Relaxed structures from a DFT study of Mg on Ga's site at the As core of the 90° Shockley partial in GaAs (F-43m)

They can include metastable forms and reference structures, such as a clean host or a free molecule. Learned potentials proposed many of the starting structures, and made any amorphous part.

The defect in the dipole's cell (As288Ga287Mg, charge -3), relaxed in r2SCAN:
576
Lattice="19.6274 -19.6999 0.0151 21.968 19.6999 -0.0305 0 0 16.0337" pbc="T T T"
Ga 22.723 -15.996 0.011
As 15.673 -13.541 0.015
As 22.625 -13.538 0.01
Ga 17.986 -12.719 0.012
Ga 24.905 -12.674 0.004
As 17.966 -10.255 0.011
As 24.88 -10.232 0.005
Ga 20.282 -9.439 0.01
As 20.315 -6.983 0.014
As 27.203 -6.983 0.008
Ga 22.629 -6.157 0.011
Ga 29.507 -6.181 0.02
Ga 8.596 -6.115 0.015
Ga 15.698 -6.143 0.004
As 8.503 -3.657 0.016
As 15.824 -3.686 0.001
As 22.737 -3.705 0.017
As 29.549 -3.741 0.014
Ga 3.815 -2.867 0.011
Ga 18.184 -2.874 0.009
Ga 25.05 -2.867 0.004
As 18.517 -0.43 0.009
As 25.3 -0.425 0.027
Ga 1.122 0.415 0.02
Ga 20.839 0.414 -0.002
As 28.093 2.81 -0.003
As 21.135 2.863 0.007
As 14.358 3 -0.004
Ga 16.642 3.746 0.006
Ga 23.472 3.693 0.006
As 30.602 6.06 0.019
As 16.714 6.18 0.007
As 23.585 6.153 0.004
Ga 19.009 6.986 0.002
Ga 25.92 6.967 0.009
Ga 32.94 6.966 0.013
As 12.135 9.417 -0.014
As 19.028 9.433 -0.001
As 25.951 9.432 -0.001
Ga 14.433 10.211 0.02
Ga 21.326 10.259 -0.007
Ga 28.281 10.251 0.005
As 21.286 12.713 -0.017
As 28.249 12.72 -0.01
Ga 16.689 13.473 -0.017
Ga 23.588 13.54 -0.016
As 23.481 15.995 -0.028
As 3.462 -0.416 0.079
Ga 7.91 0.4 0.059
Ga 30.503 3.538 0.071
As 14.408 12.644 0.05
Ga 31.856 -3 0.162
Ga 13.882 0.618 0.276
As 32.377 -0.614 0.605
Ga 11.64 0.612 1.308
As 34.696 -0.578 1.708
Ga 12.176 -6.052 1.944
As 12.237 -3.568 1.855
As 28.648 -0.483 1.944
As 10.969 2.934 1.9
Ga 8.705 7.019 1.949
As 16.983 -16.817 2.002
Ga 19.278 -15.993 2.013
As 19.168 -13.537 2.012
As 26.048 -13.502 1.992
Ga 14.434 -12.734 2.012
Ga 21.47 -12.718 2.012
As 14.473 -10.25 2.008
As 21.437 -10.263 2.011
As 28.308 -10.252 1.993
Ga 30.619 -9.497 2.003
Ga 9.817 -9.391 2.025
Ga 16.798 -9.428 2.016
Ga 23.737 -9.432 2.013
As 30.609 -7.076 2.007
As 16.837 -6.962 2.024
As 23.763 -6.984 2.013
As 9.826 -6.895 2.015
Ga 19.171 -6.154 2.021
Ga 26.068 -6.17 2.008
As 5.03 -3.671 2.023
As 19.29 -3.697 2.032
As 26.145 -3.724 2.007
Ga 35.098 -2.986 1.977
Ga 21.624 -2.864 2.022
Ga 28.45 -2.929 2.011
Ga 14.679 -2.812 1.986
As 21.883 -0.414 2.04
Ga 17.492 0.404 2.043
Ga 24.211 0.427 2.015
Ga 39.299 0.435 1.967
As 4.244 2.873 2
As 17.713 2.861 2.011
As 24.606 2.868 2.018
Mg 34.067 3.507 1.966
Ga 20.018 3.69 2.016
Ga 26.988 3.668 2.015
Ga 6.494 3.757 1.962
Ga 13.212 3.821 1.974
As 20.131 6.147 2.008
As 27.081 6.14 2.016
As 34.093 6.12 1.987
As 13.271 6.239 2.004
Ga 29.444 6.918 2.026
Ga 15.578 6.981 2.011
Ga 22.442 6.979 2.008
As 15.586 9.414 2.017
As 22.477 9.438 2.001
As 29.466 9.418 2.007
Ga 17.876 10.239 2.004
Ga 24.793 10.266 2.001
As 17.838 12.683 1.995
As 24.766 12.729 1.992
Ga 20.123 13.518 1.989
Ga 27.084 13.566 1.997
As 20.018 15.967 1.974
Ga 22.292 16.814 1.975
As 21.982 19.271 1.984
Ga 32.894 -6.285 2.093
Ga 7.348 -2.79 2.063
As 15.201 -0.402 2.067
Ga 4.656 0.424 2.067
As 31.565 2.682 2.112
As 32.857 -3.861 2.186
As 7.038 -0.336 2.205
Ga 30.905 0.347 2.322
As 11.751 -0.36 3.637
Ga 11.189 -2.75 3.916
As 38.112 -0.438 3.904
Ga 35.739 0.428 3.868
Ga 9.858 3.807 3.929
As 9.848 6.237 3.946
As 20.446 -16.825 4.015
Ga 22.732 -15.996 4.021
As 15.671 -13.551 4.002
As 22.619 -13.544 4.016
Ga 17.984 -12.726 4.012
Ga 24.909 -12.719 4.011
As 17.969 -10.263 4.014
As 24.865 -10.274 4.013
As 10.972 -10.246 4.034
Ga 27.161 -9.472 4.003
Ga 13.299 -9.39 4.003
Ga 20.286 -9.444 4.016
As 20.324 -6.986 4.018
As 27.156 -7.044 4.012
As 13.32 -6.898 3.986
Ga 29.467 -6.327 4.011
Ga 22.638 -6.155 4.017
Ga 15.675 -6.112 4.027
Ga 8.674 -6.001 4.026
As 29.447 -3.921 3.999
As 36.237 -3.76 3.996
As 22.751 -3.702 4.02
As 15.768 -3.645 4.041
As 8.7 -3.492 4.032
Ga 3.791 -2.879 4.016
Ga 18.149 -2.855 4.035
Ga 25.068 -2.876 4.013
As 3.454 -0.423 4.019
As 25.312 -0.424 4.015
Ga 1.137 0.42 3.997
Ga 27.626 0.379 3.951
As 35.466 2.84 4.009
As 14.283 2.869 3.963
As 21.139 2.867 4.025
As 7.576 3.001 3.992
Ga 16.581 3.675 4.01
Ga 23.474 3.702 4.02
Ga 37.753 3.678 3.992
As 16.686 6.128 4.011
As 23.594 6.165 4.015
Ga 12.139 7.022 4.006
Ga 18.986 6.955 4.011
Ga 25.929 6.987 4.013
Ga 32.951 6.96 3.977
As 12.132 9.446 4.011
As 19.017 9.407 4.003
As 25.972 9.458 4.005
Ga 14.444 10.195 4.027
Ga 21.315 10.244 4.005
Ga 28.308 10.293 4.002
As 21.279 12.699 3.994
As 28.309 12.782 3.995
Ga 16.69 13.493 3.999
Ga 23.578 13.529 3.993
As 23.465 15.983 3.982
Ga 18.857 16.815 3.966
As 18.481 -0.411 4.105
Ga 14.049 0.395 4.055
Ga 20.818 0.418 4.071
As 28.096 2.817 4.056
Ga 30.517 3.572 4.098
As 30.603 6.078 4.054
As 14.428 12.619 4.052
Ga 31.664 -3.044 4.189
Ga 8.074 0.612 4.293
As 31.129 -0.646 4.663
Ga 10.309 0.603 5.332
As 28.874 -0.621 5.799
As 34.8 -0.489 5.882
Ga 39.258 0.417 5.925
As 10.941 2.927 5.91
As 16.991 -16.826 6.018
Ga 19.286 -16 6.026
As 19.163 -13.542 6.019
As 26.045 -13.501 6.029
Ga 14.5 -12.719 6.007
Ga 21.467 -12.723 6.022
As 21.433 -10.266 6.023
As 28.31 -10.256 6.008
As 14.482 -10.242 6.003
Ga 30.613 -9.477 6.033
Ga 9.816 -9.385 6.031
Ga 16.81 -9.431 6.016
Ga 23.734 -9.439 6.017
As 30.603 -7.053 6.039
As 16.852 -6.968 6.015
As 23.758 -6.991 6.023
As 9.824 -6.894 6.032
Ga 19.185 -6.156 6.023
Ga 26.066 -6.193 6.021
Ga 12.172 -6.053 6.011
As 26.131 -3.75 6.026
As 5.004 -3.702 6.013
As 19.313 -3.701 6.024
As 12.224 -3.565 6.01
Ga 28.437 -3.022 5.996
Ga 21.652 -2.867 6.031
Ga 35.077 -2.943 5.986
Ga 7.308 -2.811 6.015
As 21.97 -0.42 6.046
Ga 24.295 0.427 6.043
As 4.238 2.878 6.014
As 17.689 2.86 6.026
As 24.6 2.876 6.035
Ga 13.231 3.717 5.976
Ga 20.008 3.683 6.025
Ga 26.959 3.686 6.031
Ga 34.27 3.651 6.009
Ga 6.5 3.759 6.021
As 20.123 6.143 6.019
As 34.152 6.133 5.99
As 13.257 6.165 5.996
As 27.078 6.153 6.022
Ga 8.709 7.008 5.968
Ga 15.56 6.951 6.014
Ga 22.438 6.972 6.018
Ga 29.432 6.959 6.027
As 15.583 9.387 6.022
As 22.473 9.431 6.01
As 29.458 9.444 6.016
Ga 17.873 10.221 6.004
Ga 24.789 10.254 6.009
As 17.843 12.666 5.992
As 24.755 12.714 5.998
Ga 20.121 13.526 5.994
Ga 27.071 13.542 5.994
As 20.017 15.981 5.975
Ga 22.295 16.824 5.982
As 21.988 19.283 5.967
Ga 32.903 -6.295 6.063
As 32.867 -3.872 6.113
Ga 14.633 -2.783 6.068
As 6.754 -0.4 6.097
Ga 4.476 0.415 6.056
Ga 17.303 0.416 6.099
As 31.914 2.814 6.095
As 14.912 -0.332 6.213
Ga 32.541 0.412 6.332
As 10.199 -0.386 7.64
Ga 10.812 -2.774 7.917
Ga 35.906 0.362 7.882
Ga 9.874 3.777 7.93
As 20.447 -16.827 8.03
Ga 22.731 -15.995 8.031
As 15.678 -13.542 8.02
As 22.626 -13.537 8.027
Ga 17.996 -12.719 8.026
Ga 24.906 -12.674 8.021
As 10.981 -10.258 8.032
As 17.969 -10.255 8.027
As 24.88 -10.231 8.023
Ga 13.313 -9.423 8.012
Ga 20.288 -9.436 8.028
Ga 27.184 -9.426 8.013
As 20.327 -6.976 8.032
As 27.205 -6.983 8.027
As 13.353 -6.946 7.992
Ga 29.512 -6.192 8.043
Ga 8.595 -6.114 8.037
Ga 15.701 -6.143 8.023
Ga 22.646 -6.148 8.032
As 36.24 -3.798 7.971
As 8.502 -3.657 8.036
As 15.829 -3.686 8.021
As 22.774 -3.691 8.037
As 29.56 -3.745 8.04
Ga 3.814 -2.867 8.029
Ga 18.19 -2.871 8.033
Ga 25.103 -2.862 8.04
As 18.53 -0.427 8.036
As 25.51 -0.421 7.977
As 38.224 -0.44 7.957
Ga 1.116 0.413 8.037
Ga 20.859 0.413 8.037
Ga 27.918 0.401 7.984
As 35.444 2.81 8.016
As 7.633 2.882 8.001
As 21.136 2.865 8.033
As 28.192 2.85 7.996
As 14.354 3.001 8.015
Ga 23.472 3.696 8.04
Ga 37.752 3.692 7.994
Ga 16.637 3.751 8.027
As 30.607 6.102 8.027
As 9.841 6.21 7.967
As 16.71 6.184 8.026
As 23.587 6.155 8.027
Ga 32.95 6.943 7.998
Ga 12.138 6.989 7.999
Ga 19.005 6.991 8.021
Ga 25.923 6.965 8.03
As 12.132 9.417 8.011
As 19.025 9.436 8.016
As 25.95 9.431 8.019
Ga 14.439 10.187 8.024
Ga 21.323 10.263 8.012
Ga 28.279 10.251 8.023
As 14.418 12.612 8.044
As 21.284 12.716 8.002
As 28.249 12.72 8.008
Ga 16.692 13.464 7.99
Ga 23.586 13.542 8.002
As 23.479 15.997 7.99
Ga 18.855 16.799 7.977
As 3.458 -0.416 8.096
Ga 7.911 0.4 8.076
Ga 30.608 3.611 8.059
Ga 31.877 -3.026 8.167
Ga 13.875 0.621 8.297
As 32.433 -0.638 8.565
Ga 11.636 0.614 9.328
As 34.7 -0.625 9.758
As 12.237 -3.57 9.872
As 10.966 2.936 9.918
As 16.986 -16.824 10.021
Ga 19.286 -15.991 10.03
As 19.172 -13.536 10.029
As 26.048 -13.5 10.01
Ga 14.472 -12.755 10.03
Ga 21.475 -12.713 10.029
As 14.467 -10.267 10.026
As 21.444 -10.257 10.029
As 28.306 -10.249 10.014
Ga 30.612 -9.486 10.027
Ga 9.822 -9.4 10.044
Ga 16.799 -9.438 10.034
Ga 23.746 -9.422 10.031
As 30.601 -7.063 10.043
As 16.841 -6.967 10.041
As 23.781 -6.971 10.034
As 9.828 -6.902 10.033
Ga 19.18 -6.153 10.038
Ga 12.176 -6.054 9.962
Ga 26.089 -6.147 10.033
As 5.029 -3.672 10.041
As 19.311 -3.693 10.047
As 26.204 -3.695 10.043
Ga 35.122 -3.031 9.988
Ga 21.655 -2.858 10.041
Ga 14.678 -2.812 10.002
As 21.99 -0.412 10.033
As 28.852 -0.442 10.047
Ga 24.371 0.411 10.016
Ga 39.275 0.421 9.982
As 4.251 2.874 10.016
As 17.709 2.865 10.03
As 24.649 2.865 10.026
Ga 27.038 3.646 10.047
Ga 34.16 3.566 10.006
Ga 20.013 3.695 10.034
Ga 6.5 3.759 9.98
Ga 13.209 3.823 9.992
As 27.098 6.125 10.026
As 34.107 6.072 10.004
As 13.27 6.241 10.023
As 20.128 6.152 10.025
Ga 8.704 7.022 9.968
Ga 15.576 6.985 10.031
Ga 22.441 6.981 10.028
As 15.583 9.416 10.038
As 22.475 9.441 10.018
As 29.467 9.421 10.026
Ga 17.873 10.239 10.02
Ga 24.791 10.267 10.019
As 17.834 12.683 10.01
As 24.763 12.729 10.009
Ga 20.117 13.524 10.005
Ga 27.082 13.565 10.015
As 20.008 15.974 9.987
Ga 22.286 16.815 9.991
As 21.967 19.271 9.997
Ga 32.907 -6.338 10.081
As 32.901 -3.937 10.149
Ga 28.526 -2.891 10.068
Ga 7.346 -2.788 10.081
As 15.199 -0.401 10.082
Ga 4.656 0.425 10.082
Ga 17.488 0.407 10.059
As 31.723 2.795 10.107
Ga 29.451 6.926 10.052
As 7.038 -0.335 10.222
Ga 31.183 0.394 10.344
As 11.749 -0.361 11.654
Ga 11.187 -2.75 11.932
As 38.102 -0.433 11.934
Ga 35.703 0.387 11.872
Ga 9.858 3.809 11.948
As 20.458 -16.825 12.025
Ga 22.742 -15.991 12.034
As 15.674 -13.556 12.032
As 22.624 -13.539 12.034
Ga 17.993 -12.728 12.033
Ga 24.913 -12.709 12.029
As 10.982 -10.27 12.042
As 17.971 -10.264 12.033
As 24.875 -10.261 12.032
Ga 13.302 -9.397 12.023
Ga 20.289 -9.441 12.034
Ga 27.169 -9.447 12.023
As 20.333 -6.983 12.036
As 27.175 -7.014 12.038
As 13.321 -6.903 12.001
Ga 29.472 -6.238 12.043
Ga 15.676 -6.114 12.042
Ga 22.649 -6.146 12.037
Ga 8.672 -6 12.04
As 36.24 -3.775 12.023
As 22.78 -3.694 12.038
As 8.698 -3.492 12.046
Ga 3.787 -2.879 12.032
Ga 18.155 -2.854 12.043
As 3.452 -0.423 12.032
As 25.429 -0.418 12.045
Ga 1.134 0.418 12.008
Ga 20.854 0.413 12.049
As 35.412 2.836 11.984
As 14.281 2.869 11.979
As 21.149 2.866 12.028
As 7.577 3.002 12.011
Ga 16.577 3.681 12.026
Ga 23.488 3.691 12.027
Ga 37.745 3.678 11.99
As 16.682 6.135 12.032
As 9.847 6.239 11.964
As 23.6 6.157 12.024
Ga 32.948 6.926 12.03
Ga 12.138 7.026 12.024
Ga 18.983 6.959 12.028
Ga 25.937 6.977 12.025
As 12.13 9.45 12.029
As 19.013 9.411 12.022
As 25.973 9.452 12.017
Ga 21.312 10.247 12.021
Ga 28.307 10.289 12.023
As 21.274 12.702 12.01
As 28.309 12.779 12.012
Ga 16.687 13.483 12.02
Ga 23.575 13.53 12.009
As 23.46 15.983 11.997
Ga 18.852 16.817 11.986
As 29.521 -3.826 12.071
As 15.772 -3.646 12.052
Ga 31.804 -3.019 12.129
Ga 25.105 -2.859 12.052
As 18.505 -0.411 12.1
Ga 27.803 0.344 12.14
Ga 14.046 0.395 12.069
As 28.167 2.813 12.072
Ga 30.589 3.578 12.144
As 30.606 6.079 12.08
Ga 14.442 10.201 12.051
As 14.421 12.622 12.077
Ga 8.074 0.613 12.309
As 31.488 -0.679 12.437
Ga 10.309 0.604 13.349
As 34.854 -0.499 13.942
Ga 39.269 0.413 13.947
As 10.941 2.927 13.928
As 16.996 -16.828 14.014
Ga 19.289 -15.999 14.024
As 19.165 -13.541 14.041
As 26.046 -13.498 14.046
Ga 14.496 -12.724 14.04
Ga 21.469 -12.718 14.04
As 21.438 -10.262 14.04
As 28.311 -10.25 14.024
As 14.479 -10.247 14.024
Ga 30.611 -9.462 14.046
Ga 9.815 -9.387 14.038
Ga 16.808 -9.433 14.035
Ga 23.739 -9.426 14.034
As 16.849 -6.971 14.031
As 23.77 -6.978 14.043
As 9.824 -6.895 14.039
Ga 19.182 -6.158 14.036
Ga 26.076 -6.153 14.042
Ga 12.172 -6.054 14.024
As 5.003 -3.703 14.028
As 19.308 -3.703 14.033
As 12.224 -3.565 14.023
Ga 21.646 -2.87 14.035
Ga 35.087 -2.947 14.017
Ga 7.307 -2.811 14.03
Ga 28.468 -2.821 14.041
As 21.958 -0.423 14.039
Ga 24.281 0.417 14.027
As 4.239 2.879 14.031
As 17.692 2.859 14.035
As 24.61 2.869 14.035
Ga 34.257 3.639 14.046
Ga 13.232 3.717 13.993
Ga 20.012 3.679 14.03
Ga 26.976 3.685 14.039
Ga 6.5 3.762 14.039
As 20.126 6.141 14.03
As 34.148 6.124 14.034
As 13.258 6.165 14.012
As 27.079 6.153 14.036
Ga 8.71 7.014 13.985
Ga 15.558 6.959 14.037
Ga 22.441 6.967 14.027
As 22.473 9.428 14.022
As 29.46 9.437 14.033
Ga 17.871 10.224 14.026
Ga 24.79 10.251 14.021
As 17.839 12.667 14.017
As 24.755 12.712 14.012
Ga 20.118 13.526 14.011
Ga 27.071 13.542 14.01
As 20.014 15.98 13.994
Ga 22.293 16.823 14.001
As 21.997 19.282 13.984
As 30.603 -7.038 14.053
Ga 32.901 -6.271 14.093
As 32.871 -3.853 14.142
As 26.182 -3.713 14.057
Ga 14.635 -2.783 14.078
As 28.996 -0.461 14.094
As 6.754 -0.4 14.112
Ga 4.475 0.415 14.07
Ga 17.312 0.415 14.097
Ga 29.434 6.948 14.065
As 15.578 9.398 14.051
As 14.919 -0.332 14.22
As 31.906 2.784 14.152
Ga 32.57 0.378 14.293
As 10.2 -0.386 15.656
Ga 10.813 -2.775 15.931
Ga 27.642 0.351 15.91
Ga 35.977 0.392 15.872
Ga 9.874 3.777 15.947
As 20.438 -16.826 16.041
As 10.968 -10.241 16.039
Ga 13.307 -9.421 16.032
Ga 27.183 -9.425 16.027
As 13.35 -6.944 16.007
As 36.237 -3.792 16.01
As 38.262 -0.452 15.989
As 35.51 2.789 15.977
As 7.632 2.882 16.018
Ga 37.76 3.691 15.984
As 9.842 6.21 15.982
Ga 12.14 6.989 16.012
Ga 18.859 16.792 16.004
